Relaxed structures from a DFT study of a vacancy of N in Si3N4 (P63/m)

They can include metastable forms and reference structures, such as a clean host or a free molecule. Learned potentials proposed many of the starting structures, and made any amorphous part.

A periodic cell (N95Si72, charge +2, net moment 1 μB), relaxed in HSE06:
167
Lattice="0 -13.173 0 11.4082 -6.5865 0 -3.8027 6.5865 11.6245" pbc="T T T"
N 8.627 -15.345 0.725
Si 5.651 -14.567 0.725
Si 10.037 -14.322 0.726
N 5.206 -12.95 0.725
N 1.37 -11.202 0.725
N 8.97 -11.208 0.726
Si -0.221 -10.493 0.726
Si 7.391 -10.494 0.725
N 0 -8.782 0.727
N 4.823 -8.75 0.726
N 7.605 -8.782 0.722
Si 1.592 -8.118 0.726
Si 9.194 -8.112 0.725
Si 6.231 -7.741 0.725
N 1.411 -6.385 0.725
N 9.024 -6.388 0.726
N 5.197 -4.623 0.725
Si 3.574 -4.201 0.725
N 1.004 -2.189 0.725
Si 2.169 -0.986 0.725
N 10.388 -17.58 2.18
Si 7.862 -15.873 2.188
N 6.26 -15.136 2.185
N 2.37 -13.356 2.186
N 10.003 -13.379 2.18
Si 5.18 -11.989 2.202
Si 9.797 -11.659 2.18
Si 2.21 -11.598 2.188
N 3.804 -10.963 2.173
N 6.587 -10.998 2.178
Si 4.019 -9.241 2.18
N 2.426 -8.56 2.18
N 10.033 -8.556 2.179
N 6.197 -6.792 2.179
Si 1.336 -5.459 2.188
Si 9.001 -5.446 2.18
Si 6.042 -5.078 2.203
N -0.013 -4.397 2.173
N 2.776 -4.44 2.185
N 7.617 -4.399 2.173
Si 0.186 -2.693 2.203
N 3.803 -2.195 3.526
N 8.632 -15.349 3.635
Si 5.392 -14.68 3.635
Si 10.035 -14.323 3.638
N 5.199 -12.964 3.629
N 1.371 -11.195 3.636
N 8.977 -11.205 3.633
Si -0.219 -10.494 3.638
Si 7.395 -10.496 3.637
N 0 -8.782 3.637
N 4.821 -8.758 3.634
N 7.605 -8.782 3.628
Si 1.592 -8.115 3.638
Si 9.195 -8.107 3.638
Si 6.226 -7.743 3.638
N 1.405 -6.388 3.635
N 9.018 -6.383 3.634
N 5.187 -4.608 3.629
Si 3.605 -3.915 3.635
N 1.021 -2.188 3.629
Si 2.412 -1.164 3.636
Si 5.183 -12.014 5.093
Si 2.212 -11.653 5.086
N 3.801 -10.978 5.081
N 6.585 -10.998 5.084
Si 4.014 -9.26 5.087
N 2.426 -8.561 5.089
N -1.404 -6.791 5.089
N 6.197 -6.79 5.085
Si 1.38 -5.431 5.086
Si 8.987 -5.432 5.087
Si -1.593 -5.067 5.087
Si 6.018 -5.068 5.093
N 0.001 -4.392 5.081
N 2.787 -4.405 5.074
N 7.606 -4.39 5.081
Si 0.207 -2.677 5.093
Si 7.816 -2.675 5.086
N -1.374 -1.971 5.085
N 6.224 -1.971 5.074
N 2.397 -0.211 5.074
N -1.021 2.179 5.089
N 8.621 -15.344 6.536
N 5.21 -12.969 6.537
N 1.373 -11.207 6.536
N 8.979 -11.207 6.539
Si -0.21 -10.499 6.539
Si 7.394 -10.498 6.538
N 4.818 -8.759 6.539
N 7.605 -8.782 6.536
Si 1.592 -8.106 6.539
Si 9.197 -8.107 6.538
Si -1.382 -7.741 6.539
Si 6.225 -7.741 6.538
N 1.414 -6.38 6.536
N 9.019 -6.38 6.539
N 5.178 -4.614 6.538
Si 3.593 -3.912 6.535
N 1.021 -2.177 6.538
N 3.803 -2.195 6.51
Si 5.394 -1.518 6.535
Si 2.421 -1.156 6.535
N 0 -8.782 6.565
Si 5.184 -12.019 7.99
N 3.802 -10.977 7.994
N 6.585 -10.997 7.99
Si 4.014 -9.262 7.987
N 2.421 -8.559 8
N -1.404 -6.797 8
N 6.198 -6.79 7.99
Si 1.38 -5.427 7.981
Si -1.591 -5.065 7.987
Si 6.013 -5.067 7.99
N 0 -4.391 7.994
N 2.783 -4.409 7.987
N 7.606 -4.391 7.994
Si 0.211 -2.674 7.99
Si 7.812 -2.677 7.981
N -1.374 -1.972 7.99
N 6.23 -1.972 7.986
N 2.396 -0.205 7.987
Si -2.423 1.155 7.987
Si 2.216 1.518 7.981
N -1.017 2.183 8
Si 7.387 -10.494 9.438
N 4.829 -8.763 9.44
N 7.605 -8.782 9.446
Si 1.589 -8.094 9.439
Si -1.39 -7.75 9.439
Si 6.232 -7.737 9.438
N 1.399 -6.377 9.445
N -2.431 -4.608 9.439
N 5.174 -4.617 9.443
Si 3.593 -3.91 9.436
N 1.02 -2.172 9.442
N 3.803 -2.196 9.438
Si -2.211 -1.529 9.438
Si 5.392 -1.52 9.436
Si 2.424 -1.157 9.436
N -2.398 0.199 9.44
N 5.214 0.203 9.442
N 1.383 1.977 9.445
Si -0.199 2.671 9.439
N -2.783 4.4 9.445
N 0 -8.782 9.549
Si 5.198 -12.032 10.896
N 3.814 -10.986 10.902
N 6.585 -10.995 10.897
Si 4.06 -9.287 10.887
N 2.457 -8.55 10.889
N -1.432 -6.769 10.888
N 6.2 -6.792 10.897
Si 1.377 -5.403 10.872
Si 5.994 -5.072 10.896
Si -1.592 -5.011 10.886
N 0.002 -4.377 10.902
N 2.785 -4.411 10.895
N 7.593 -4.397 10.902
Si 0.216 -2.655 10.896
Si 7.792 -2.693 10.871
N -1.376 -1.973 10.897
N 6.23 -1.97 10.894
N 2.394 -0.206 10.895
Si -2.467 1.127 10.887
Si 2.239 1.508 10.871
N -1.027 2.147 10.889

A periodic cell (N95Si72, charge +1), relaxed in HSE06:
167
Lattice="0 -13.173 0 11.4082 -6.5865 0 -3.8027 6.5865 11.6245" pbc="T T T"
N 8.612 -15.336 0.726
Si 5.4 -14.695 0.725
Si 10.029 -14.325 0.726
N 5.184 -12.989 0.725
N 1.37 -11.22 0.725
N 8.982 -11.2 0.726
Si -0.214 -10.499 0.726
Si 7.395 -10.499 0.726
N 0 -8.782 0.727
N 4.823 -8.765 0.727
N 7.605 -8.782 0.725
Si 1.593 -8.109 0.726
Si 9.197 -8.106 0.726
Si 6.224 -7.742 0.726
N 1.427 -6.377 0.725
N 9.011 -6.381 0.726
N 5.173 -4.582 0.725
Si 3.588 -3.916 0.725
N 1.051 -2.189 0.725
Si 2.421 -1.149 0.726
N 10.385 -17.58 2.178
Si 7.816 -15.852 2.175
N 6.2 -15.162 2.172
N 2.426 -13.395 2.172
N 10.005 -13.376 2.178
Si 5.18 -12.018 2.187
Si 2.215 -11.652 2.175
Si 9.815 -11.652 2.179
N 3.804 -10.981 2.175
N 6.587 -11.01 2.175
Si 4.015 -9.26 2.179
N 2.427 -8.563 2.178
N 10.044 -8.55 2.175
N 6.186 -6.786 2.175
Si 1.377 -5.429 2.175
Si 8.986 -5.433 2.179
Si 6.015 -5.064 2.187
N 0.002 -4.389 2.175
N 2.782 -4.375 2.172
N 7.602 -4.39 2.175
Si 0.213 -2.677 2.187
N 8.61 -15.337 3.625
Si 5.391 -14.687 3.638
Si 10.026 -14.327 3.63
N 5.213 -12.968 3.634
N 1.372 -11.221 3.625
N 8.981 -11.202 3.632
Si -0.211 -10.5 3.63
Si 7.394 -10.499 3.631
N 0 -8.782 3.634
N 4.822 -8.764 3.632
N 7.605 -8.782 3.621
Si 1.593 -8.106 3.63
Si 9.198 -8.106 3.631
Si 6.224 -7.741 3.631
N 1.426 -6.375 3.625
N 9.013 -6.381 3.632
N 5.176 -4.617 3.635
Si 3.599 -3.912 3.638
N 1.019 -2.174 3.635
N 3.803 -2.196 3.572
Si 2.418 -1.161 3.638
Si 5.185 -12.015 5.09
Si 2.213 -11.656 5.083
N 3.802 -10.978 5.082
N 6.588 -10.997 5.085
Si 4.014 -9.261 5.086
N 2.426 -8.559 5.084
N -1.406 -6.793 5.083
N 6.196 -6.793 5.085
Si 1.383 -5.429 5.083
Si 8.986 -5.432 5.086
Si -1.592 -5.067 5.086
Si 6.016 -5.07 5.09
N 0.001 -4.391 5.082
N 2.785 -4.403 5.083
N 7.605 -4.39 5.082
Si 0.207 -2.675 5.09
Si 7.813 -2.675 5.083
N -1.376 -1.97 5.085
N 6.223 -1.973 5.083
N 2.4 -0.21 5.083
N -1.02 2.179 5.083
N 8.62 -15.345 6.534
N 5.212 -12.967 6.54
N 1.374 -11.208 6.534
N 8.98 -11.207 6.54
Si -0.21 -10.499 6.535
Si 7.395 -10.498 6.539
N 4.818 -8.76 6.541
N 7.605 -8.782 6.536
Si 1.591 -8.105 6.535
Si 9.196 -8.106 6.539
Si -1.382 -7.742 6.535
Si 6.225 -7.742 6.539
N 1.414 -6.379 6.534
N 9.018 -6.379 6.54
N 5.178 -4.618 6.54
Si 3.594 -3.912 6.54
N 1.018 -2.175 6.54
N 3.803 -2.196 6.526
Si 5.393 -1.518 6.54
Si 2.421 -1.157 6.54
N 0 -8.782 6.552
Si 5.184 -12.018 7.993
N 3.802 -10.977 7.994
N 6.586 -10.996 7.993
Si 4.011 -9.261 7.991
N 2.421 -8.561 7.993
N -1.402 -6.796 7.993
N 6.198 -6.793 7.993
Si 1.382 -5.429 7.985
Si -1.591 -5.069 7.991
Si 6.014 -5.068 7.993
N 0 -4.392 7.994
N 2.785 -4.409 7.992
N 7.606 -4.391 7.994
Si 0.21 -2.674 7.993
Si 7.813 -2.675 7.985
N -1.376 -1.972 7.993
N 6.229 -1.97 7.992
N 2.394 -0.207 7.992
Si -2.421 1.157 7.991
Si 2.213 1.517 7.985
N -1.019 2.184 7.992
Si 7.394 -10.5 9.446
N 7.606 -8.782 9.446
Si 1.589 -8.101 9.437
Si -1.384 -7.747 9.437
Si 6.224 -7.74 9.446
N 1.411 -6.382 9.441
N 5.179 -4.615 9.446
Si 3.592 -3.913 9.446
N 1.02 -2.177 9.446
Si -2.21 -1.52 9.445
Si 5.395 -1.519 9.446
Si 2.421 -1.154 9.446
N 5.21 0.206 9.446
N 1.373 1.969 9.441
Si -0.205 2.675 9.437
N -2.784 4.413 9.441
N 0 -8.782 9.504
N 4.807 -8.751 9.451
N -2.431 -4.635 9.451
N 3.803 -2.196 9.451
N -2.377 0.212 9.45
Si 5.184 -12.02 10.898
N 3.799 -10.977 10.902
N 6.582 -10.994 10.898
Si 4.013 -9.266 10.9
N 2.397 -8.576 10.903
N -1.377 -6.809 10.903
N 6.202 -6.79 10.898
Si 1.377 -5.432 10.888
Si -1.588 -5.065 10.9
Si 6.012 -5.066 10.898
N 0.001 -4.394 10.902
N 2.784 -4.423 10.901
N 7.608 -4.389 10.902
Si 0.212 -2.674 10.898
Si 7.818 -2.678 10.888
N -1.376 -1.976 10.898
N 6.241 -1.964 10.901
N 2.383 -0.2 10.901
Si -2.426 1.158 10.9
Si 2.213 1.523 10.888
N -1.02 2.212 10.903

A periodic cell (N95Si72, charge +1), relaxed in HSE06:
167
Lattice="0 -13.173 0 11.4082 -6.5865 0 -3.8027 6.5865 11.6245" pbc="T T T"
N 8.61 -15.337 0.718
Si 5.392 -14.687 0.732
Si 10.027 -14.327 0.724
N 5.214 -12.968 0.728
N 1.373 -11.221 0.718
N 8.982 -11.202 0.725
Si -0.21 -10.5 0.724
Si 7.395 -10.5 0.725
N 0.001 -8.782 0.728
N 4.823 -8.764 0.726
N 7.606 -8.782 0.715
Si 1.594 -8.106 0.724
Si 9.199 -8.106 0.725
Si 6.225 -7.741 0.725
N 1.427 -6.375 0.719
N 9.014 -6.381 0.725
N 5.178 -4.617 0.729
Si 3.6 -3.912 0.732
N 1.019 -2.175 0.729
N 3.803 -2.196 0.666
Si 2.419 -1.161 0.732
N 10.389 -17.581 2.177
Si 7.813 -15.848 2.176
N 6.224 -15.147 2.176
N 2.401 -13.384 2.177
N 10.003 -13.379 2.177
Si 5.186 -12.015 2.184
Si 2.214 -11.656 2.176
Si 9.817 -11.653 2.18
N 3.803 -10.978 2.176
N 6.589 -10.997 2.178
Si 4.014 -9.261 2.18
N 2.427 -8.559 2.177
N 10.033 -8.556 2.178
N 6.197 -6.793 2.179
Si 1.383 -5.429 2.177
Si 8.987 -5.432 2.18
Si 6.016 -5.07 2.184
N 0.002 -4.391 2.176
N 2.786 -4.403 2.177
N 7.606 -4.39 2.176
Si 0.208 -2.675 2.184
N 8.621 -15.346 3.628
Si 5.394 -14.691 3.634
Si 10.027 -14.329 3.629
N 5.213 -12.967 3.633
N 1.375 -11.208 3.628
N 8.981 -11.207 3.634
Si -0.209 -10.499 3.629
Si 7.396 -10.498 3.633
N 0.001 -8.782 3.646
N 4.819 -8.76 3.634
N 7.606 -8.782 3.63
Si 1.592 -8.106 3.629
Si 9.197 -8.106 3.633
Si 6.225 -7.742 3.633
N 1.415 -6.38 3.628
N 9.019 -6.379 3.634
N 5.179 -4.618 3.634
Si 3.595 -3.912 3.634
N 1.018 -2.176 3.634
N 3.804 -2.196 3.619
Si 2.421 -1.157 3.634
Si 5.185 -12.018 5.087
Si 2.214 -11.656 5.079
N 3.803 -10.977 5.088
N 6.587 -10.996 5.087
Si 4.012 -9.261 5.085
N 2.421 -8.561 5.087
N -1.401 -6.797 5.086
N 6.199 -6.793 5.087
Si 1.383 -5.429 5.079
Si 8.989 -5.43 5.085
Si -1.59 -5.069 5.085
Si 6.015 -5.068 5.087
N 0.001 -4.392 5.088
N 2.786 -4.41 5.086
N 7.607 -4.391 5.088
Si 0.211 -2.675 5.087
Si 7.814 -2.675 5.079
N -1.375 -1.972 5.087
N 6.23 -1.97 5.085
N 2.395 -0.207 5.086
N -1.018 2.184 5.086
N 8.625 -15.347 6.534
N 5.211 -12.968 6.54
N 1.374 -11.204 6.534
N 8.978 -11.221 6.544
Si -0.204 -10.499 6.531
Si 7.395 -10.5 6.539
N 4.808 -8.751 6.545
N 7.606 -8.782 6.54
Si 1.589 -8.101 6.531
Si 9.199 -8.106 6.539
Si -1.383 -7.747 6.531
Si 6.224 -7.741 6.539
N 1.412 -6.382 6.534
N 9.032 -6.375 6.544
N 5.179 -4.615 6.54
Si 3.593 -3.913 6.54
N 1.02 -2.177 6.54
N 3.804 -2.196 6.545
Si 5.396 -1.519 6.54
Si 2.421 -1.155 6.54
N 0.001 -8.782 6.597
Si 5.185 -12.02 7.992
N 3.8 -10.977 7.995
N 6.583 -10.994 7.992
Si 4.014 -9.266 7.994
N 2.398 -8.576 7.997
N -1.376 -6.809 7.997
N 6.203 -6.79 7.992
Si 1.378 -5.432 7.982
Si -1.587 -5.065 7.994
Si 6.013 -5.066 7.992
N 0.002 -4.394 7.995
N 2.785 -4.423 7.995
N 7.609 -4.389 7.995
Si 0.213 -2.674 7.992
Si 7.819 -2.678 7.982
N -1.375 -1.976 7.992
N 6.242 -1.964 7.995
N 2.384 -0.2 7.995
Si -2.425 1.157 7.994
Si 2.214 1.523 7.982
N -1.019 2.211 7.997
Si 7.393 -10.499 9.444
N 7.606 -8.782 9.445
N 4.81 -8.749 9.444
Si 1.597 -8.108 9.444
Si -1.381 -7.736 9.444
Si 6.227 -7.739 9.444
N 1.382 -6.403 9.444
N -2.432 -4.634 9.444
N 5.18 -4.614 9.445
Si 3.593 -3.912 9.444
N 1.021 -2.178 9.445
N 3.804 -2.196 9.443
Si -2.209 -1.523 9.444
Si 5.395 -1.52 9.444
Si 2.422 -1.155 9.445
N -2.376 0.209 9.444
N 5.209 0.205 9.445
N 1.371 2.004 9.444
Si -0.214 2.669 9.444
N -2.75 4.397 9.444
Si 5.184 -12.02 10.898
N 3.8 -10.977 10.893
N 6.583 -10.994 10.896
Si 4.013 -9.266 10.893
N 2.398 -8.576 10.89
N -1.377 -6.809 10.891
N 6.203 -6.79 10.896
Si 1.378 -5.432 10.905
Si -1.586 -5.065 10.893
Si 6.013 -5.066 10.898
N 0.002 -4.394 10.893
N 2.785 -4.423 10.893
N 7.609 -4.389 10.893
Si 0.213 -2.674 10.898
Si 7.819 -2.678 10.905
N -1.375 -1.977 10.896
N 6.242 -1.964 10.893
N 2.384 -0.2 10.893
Si -2.425 1.157 10.893
Si 2.214 1.523 10.906
N -1.019 2.211 10.891

A periodic cell (N95Si72, net moment 1 μB), relaxed in HSE06:
167
Lattice="0 -13.173 0 11.4082 -6.5865 0 -3.8027 6.5865 11.6245" pbc="T T T"
N 8.621 -15.343 0.723
Si 5.395 -14.693 0.725
Si 10.011 -14.303 0.722
N 5.213 -12.967 0.726
N 1.377 -11.189 0.727
Si -0.213 -10.484 0.725
Si 7.4 -10.507 0.738
N -0.011 -8.762 0.712
N 4.828 -8.767 0.721
N 7.609 -8.79 0.724
Si 1.587 -8.097 0.72
Si 9.198 -8.108 0.73
Si 6.234 -7.75 0.718
N 1.389 -6.372 0.721
N 9.021 -6.381 0.725
N 5.169 -4.638 0.698
Si 3.586 -3.918 0.714
N 1.024 -2.178 0.73
N 3.805 -2.201 0.723
Si 2.427 -1.155 0.728
N 8.979 -11.188 0.83
Si 6.014 -5.073 2.148
N 10.391 -17.578 2.178
Si 7.817 -15.847 2.177
N 6.231 -15.143 2.178
N 2.394 -13.378 2.18
N 10.003 -13.377 2.192
Si 5.178 -12.018 2.18
Si 2.208 -11.652 2.18
Si 9.829 -11.653 2.235
N 3.798 -10.976 2.179
N 6.574 -10.991 2.188
Si 4.013 -9.261 2.174
N 10.038 -8.552 2.183
N 2.427 -8.549 2.171
N 6.204 -6.798 2.167
Si 1.381 -5.431 2.18
Si 8.989 -5.43 2.176
N 0.007 -4.387 2.198
N 2.784 -4.414 2.17
N 7.605 -4.392 2.164
Si 0.214 -2.672 2.185
N 8.626 -15.348 3.63
Si 5.396 -14.692 3.631
Si 10.031 -14.33 3.638
N 5.211 -12.966 3.634
N 1.374 -11.206 3.635
Si -0.209 -10.499 3.633
Si 7.393 -10.499 3.64
N 0.003 -8.784 3.633
N 4.82 -8.762 3.627
N 7.61 -8.784 3.632
Si 1.593 -8.106 3.629
Si 9.2 -8.105 3.635
Si 6.227 -7.747 3.622
N 1.408 -6.382 3.632
N 9.018 -6.38 3.629
N 5.177 -4.618 3.589
Si 3.592 -3.913 3.622
N 1.019 -2.171 3.638
N 3.805 -2.196 3.629
Si 2.424 -1.155 3.634
N 8.977 -11.204 3.671
Si 6.027 -5.068 5.026
Si 5.184 -12.017 5.088
Si 2.21 -11.657 5.088
N 3.801 -10.977 5.088
N 6.584 -10.99 5.095
Si 4.014 -9.261 5.082
N 2.427 -8.559 5.082
N -1.406 -6.794 5.095
N 6.2 -6.792 5.068
Si 1.377 -5.432 5.086
Si 8.988 -5.43 5.081
Si -1.594 -5.067 5.112
N -0.004 -4.391 5.095
N 2.774 -4.406 5.075
N 7.614 -4.388 5.066
Si 0.211 -2.674 5.091
Si 7.819 -2.672 5.082
N -1.374 -1.961 5.093
N 6.236 -1.964 5.083
N 2.399 -0.208 5.088
N -1.015 2.172 5.086
N 5.178 -4.601 6.431
N 8.63 -15.352 6.538
N 5.216 -12.967 6.54
N 1.368 -11.224 6.545
Si -0.214 -10.505 6.542
Si 7.391 -10.485 6.547
N 0.003 -8.788 6.542
N 4.817 -8.757 6.536
Si 1.593 -8.107 6.537
Si 9.193 -8.098 6.543
Si -1.375 -7.743 6.545
Si 6.208 -7.718 6.538
N 1.412 -6.381 6.539
N 8.995 -6.372 6.54
Si 3.599 -3.92 6.525
N 1.026 -2.179 6.542
N 3.806 -2.202 6.536
Si 5.395 -1.521 6.535
Si 2.431 -1.161 6.539
N 8.981 -11.19 6.559
N 7.595 -8.763 6.553
Si 5.933 -4.999 7.931
Si 5.185 -12.015 7.991
N 3.799 -10.981 7.992
N 6.585 -10.988 7.998
Si 4.011 -9.263 7.99
N 2.425 -8.562 7.99
N -1.408 -6.788 7.997
N 6.136 -6.746 7.995
Si 1.414 -5.434 7.999
Si -1.578 -5.059 8.003
N 2.869 -4.476 8.011
N 0.023 -4.391 7.996
N 7.561 -4.375 7.998
Si 0.218 -2.673 7.996
Si 7.821 -2.665 7.991
N -1.37 -1.96 7.996
N 6.242 -1.96 7.988
N 2.428 -0.23 8.001
Si -2.459 1.164 7.991
Si 2.213 1.497 7.994
N -1.045 2.178 7.989
Si 7.393 -10.48 9.448
N -0.002 -8.79 9.445
N 4.818 -8.758 9.442
N 7.59 -8.755 9.445
Si 1.589 -8.115 9.443
Si -1.376 -7.738 9.448
Si 6.203 -7.707 9.443
N 1.411 -6.391 9.445
Si 3.819 -4.024 9.445
N 3.875 -2.264 9.443
N 1.038 -2.186 9.444
Si -2.218 -1.509 9.444
Si 5.421 -1.506 9.445
Si 2.474 -1.215 9.441
N -2.426 0.215 9.442
N 5.219 0.209 9.445
N 1.36 1.948 9.436
Si -0.225 2.667 9.441
N -2.781 4.414 9.446
N -2.42 -4.595 9.452
Si 5.186 -12.015 10.898
N 3.8 -10.982 10.889
N 6.586 -10.989 10.898
Si 4.011 -9.263 10.895
N 2.425 -8.562 10.897
N -1.409 -6.787 10.901
N 6.134 -6.744 10.89
Si 1.412 -5.434 10.89
Si -1.579 -5.058 10.903
N 2.867 -4.476 10.877
N 0.022 -4.391 10.899
N 7.559 -4.375 10.89
Si 0.218 -2.673 10.891
Si 7.821 -2.665 10.901
N -1.371 -1.96 10.892
N 6.242 -1.96 10.901
N 2.429 -0.231 10.88
Si -2.46 1.164 10.894
Si 2.213 1.497 10.878
N -1.046 2.178 10.892
Si 5.931 -4.998 10.954

A periodic cell (N95Si72, charge -2, net moment 1 μB), relaxed in HSE06:
167
Lattice="0 -13.173 0 11.4082 -6.5865 0 -3.8027 6.5865 11.6245" pbc="T T T"
N 8.626 -15.339 0.721
Si 5.393 -14.685 0.723
Si 10.019 -14.283 0.708
N 5.186 -12.97 0.734
N 1.365 -11.198 0.731
Si -0.219 -10.48 0.726
Si 7.387 -10.51 0.726
N -0.01 -8.764 0.72
N 7.619 -8.785 0.744
N 4.817 -8.749 0.725
Si 1.587 -8.097 0.717
Si 9.204 -8.107 0.726
Si 6.244 -7.757 0.711
N 1.394 -6.375 0.724
N 9.018 -6.376 0.729
N 5.17 -4.651 0.684
Si 3.587 -3.926 0.702
N 1.035 -2.184 0.738
N 3.808 -2.208 0.72
Si 2.43 -1.16 0.729
N 8.965 -11.19 0.881
Si 6.016 -5.077 2.135
N 10.388 -17.576 2.183
Si 7.821 -15.843 2.17
N 6.235 -15.137 2.176
N 2.393 -13.379 2.182
N 10.014 -13.381 2.2
Si 5.18 -12.012 2.178
Si 2.208 -11.653 2.179
Si 9.824 -11.656 2.245
N 3.793 -10.973 2.182
N 6.565 -10.983 2.208
Si 4.013 -9.258 2.172
N 2.424 -8.552 2.174
N 10.048 -8.542 2.186
N 6.21 -6.8 2.163
Si 1.38 -5.431 2.178
Si 8.986 -5.429 2.174
N 0.008 -4.388 2.219
N 2.787 -4.417 2.16
N 7.606 -4.388 2.155
Si 0.217 -2.675 2.186
N 8.63 -15.35 3.627
Si 5.398 -14.688 3.63
Si 10.033 -14.331 3.639
N 5.205 -12.963 3.637
N 1.373 -11.21 3.637
Si -0.21 -10.501 3.637
Si 7.394 -10.504 3.643
N 0.005 -8.787 3.641
N 4.818 -8.755 3.627
N 7.614 -8.788 3.636
Si 1.593 -8.104 3.631
Si 9.202 -8.107 3.634
Si 6.234 -7.748 3.62
N 1.408 -6.383 3.631
N 9.019 -6.38 3.628
N 5.18 -4.62 3.567
Si 3.594 -3.917 3.614
N 1.02 -2.168 3.641
N 3.809 -2.197 3.617
Si 2.428 -1.157 3.636
N 8.978 -11.211 3.691
Si 6.021 -5.07 5.015
N 7.614 -4.388 5.044
Si 5.182 -12.013 5.09
Si 2.212 -11.66 5.09
N 3.799 -10.971 5.086
N 6.58 -10.986 5.101
Si 4.017 -9.254 5.086
N 2.427 -8.559 5.084
N -1.404 -6.797 5.098
N 6.211 -6.795 5.06
Si 1.381 -5.427 5.088
Si 8.984 -5.432 5.082
Si -1.593 -5.07 5.125
N -0.006 -4.389 5.103
N 2.766 -4.397 5.05
Si 0.213 -2.673 5.095
Si 7.821 -2.675 5.081
N -1.374 -1.962 5.093
N 6.246 -1.952 5.077
N 2.402 -0.208 5.087
N -1.013 2.166 5.087
N 5.163 -4.602 6.379
N 8.64 -15.36 6.53
N 5.211 -12.96 6.537
N 1.368 -11.237 6.548
Si -0.215 -10.514 6.549
N 0.005 -8.797 6.544
N 4.821 -8.75 6.537
Si 1.59 -8.1 6.54
Si 9.194 -8.098 6.547
Si -1.373 -7.749 6.548
N 1.388 -6.386 6.532
N 9 -6.374 6.535
Si 3.585 -3.922 6.533
N 1.016 -2.161 6.54
N 3.815 -2.195 6.511
Si 5.4 -1.518 6.537
Si 2.44 -1.167 6.543
N 8.97 -11.199 6.566
Si 7.386 -10.481 6.553
N 7.596 -8.764 6.551
Si 6.217 -7.697 6.552
Si 5.181 -12.023 7.998
N 3.797 -10.981 7.99
N 6.576 -10.984 8.002
Si 4.013 -9.257 7.992
N 2.425 -8.557 7.99
N -1.418 -6.795 7.999
N 6.162 -6.725 7.984
Si 1.428 -5.404 7.993
Si -1.588 -5.063 8.012
Si 5.836 -4.933 7.957
N 0 -4.393 7.996
N 2.808 -4.426 7.96
N 7.552 -4.371 7.964
Si 0.224 -2.679 8.001
Si 7.82 -2.677 7.988
N -1.372 -1.96 7.998
N 6.278 -1.905 7.975
N 2.446 -0.248 8.009
Si -2.49 1.174 7.987
Si 2.217 1.475 7.997
N -1.045 2.169 7.989
N 0.005 -8.792 9.444
N 4.822 -8.756 9.441
N 7.581 -8.744 9.447
Si 1.592 -8.089 9.443
Si -1.377 -7.748 9.45
Si 6.193 -7.662 9.442
N 1.397 -6.375 9.445
Si 4.083 -4.26 9.441
N 3.908 -2.332 9.441
N 1.033 -2.179 9.444
Si -2.225 -1.5 9.444
Si 5.414 -1.548 9.444
Si 2.531 -1.288 9.44
N -2.429 0.223 9.442
N 5.214 0.198 9.445
N 1.359 1.935 9.432
Si -0.225 2.661 9.438
N -2.77 4.398 9.446
Si 7.381 -10.464 9.451
N -2.44 -4.603 9.457
Si 5.182 -12.024 10.892
N 3.798 -10.982 10.885
N 6.578 -10.985 10.902
Si 4.013 -9.258 10.891
N 2.426 -8.555 10.897
N -1.419 -6.793 10.902
N 6.162 -6.725 10.901
Si 1.427 -5.404 10.897
Si -1.588 -5.062 10.902
Si 5.837 -4.932 10.928
N -0.001 -4.392 10.904
N 2.808 -4.428 10.924
N 7.553 -4.371 10.925
Si 0.223 -2.679 10.888
Si 7.821 -2.677 10.904
N -1.373 -1.961 10.891
N 6.279 -1.907 10.913
N 2.447 -0.25 10.869
Si -2.489 1.174 10.897
Si 2.218 1.474 10.866
N -1.046 2.17 10.886
